Relaxed structures from a DFT study of the aqueous cleavage of the Si-O bond of Si(OH)3-OAs(OH)2 (a cluster model of arsenic-doped oxide) by F⁻; 3 further explicit waters

They can include metastable forms and fragments. Learned potentials proposed many of the starting structures.

The reactants' complex (1 As, 1 F, 11 H, 9 O and 1 Si atoms, charge -1, singlet), relaxed in B3LYP-D4 in a continuum of water:
23
pbc="F F F"
O 1.462 -2.454 1.367
As 2.105 -0.786 1.414
O 2.159 -0.393 -0.354
O 0.569 0.097 1.858
Si -0.911 0.58 1.373
O -1.898 -0.654 1.009
O -0.775 1.611 0.1
O -1.676 1.344 2.614
F -0.776 -2.747 0.139
O 1.681 2.265 -0.698
O -1.458 0.645 -2.388
O 0.273 -1.492 -1.892
H 0.588 -2.57 0.875
H 1.438 -0.814 -0.918
H -1.485 -1.505 0.654
H 0.135 1.939 -0.151
H -0.362 -0.776 -2.124
H -1.366 2.228 2.859
H 2.202 2.776 -0.06
H -2.386 0.369 -2.403
H -1.321 1.032 -1.491
H -0.185 -2.025 -1.19
H 1.99 1.329 -0.595

The products' complex (1 As, 1 F, 11 H, 9 O and 1 Si atoms, charge -1, singlet), relaxed in B3LYP-D4 in a continuum of water:
23
pbc="F F F"
O -0.303 -0.643 2.546
As -0.571 -2.2 1.527
O -1.93 -1.505 0.441
O 0.723 -1.935 0.439
Si 1.748 1.498 0.512
O 0.328 1.585 1.311
O 2.366 0.007 0.55
O 1.618 2.171 -0.96
F 2.823 2.45 1.255
O -1.99 1.15 -0.278
O -0.254 0.989 -2.434
O 0.453 -1.649 -2.186
H -0.922 -0.626 3.295
H -2.789 -1.796 0.79
H 0.07 0.776 1.848
H 1.705 -0.782 0.533
H 0.944 1.757 -1.577
H -1.267 1.496 0.283
H -2.017 0.193 -0.032
H -0.979 1.066 -1.768
H -0.009 0.03 -2.405
H -0.248 -2.242 -2.494
H 0.499 -1.791 -1.195

An intermediate (1 As, 1 F, 11 H, 9 O and 1 Si atoms, charge -1, singlet), relaxed in B3LYP-D4 in a continuum of water:
23
pbc="F F F"
O -1.79 2.734 -0.787
As -0.364 1.763 -1.34
O 0.717 2.354 0.005
O -0.844 0.172 -0.68
Si -1.427 -0.448 0.845
O 0.149 -0.602 1.439
O -2.133 -1.741 0.036
O -2.301 0.967 1.146
F -2.027 -1.094 2.375
O 2.239 -1.269 -0.196
O 3.196 1.253 -0.539
O 0.394 -1.639 -2.288
H -2.147 2.278 0.016
H 1.634 2.017 -0.158
H 0.182 -0.997 2.322
H -2.566 -2.362 0.639
H -2.771 0.972 1.992
H 1.514 -1.047 0.438
H 1.745 -1.498 -1.014
H 2.921 0.305 -0.42
H 3.883 1.403 0.127
H -0.148 -1.025 -1.729
H -0.056 -2.495 -2.23

A reactant or product on its own (1 As, 5 H, 6 O and 1 Si atoms, singlet), relaxed in B3LYP-D4 in a continuum of water:
13
pbc="F F F"
O 0.049 -1.047 -2.097
As 0.842 -1.771 -0.64
O -0.822 -2.113 0.03
O 1.119 -0.21 0.265
Si 0.146 1.075 0.567
O 0.611 1.853 1.927
O 0.305 2.257 -0.554
O -1.4 0.542 0.675
H 0.718 -0.869 -2.78
H -0.749 -2.707 0.797
H 0.531 1.386 2.773
H 0.147 2.025 -1.481
H -1.497 -0.423 0.518
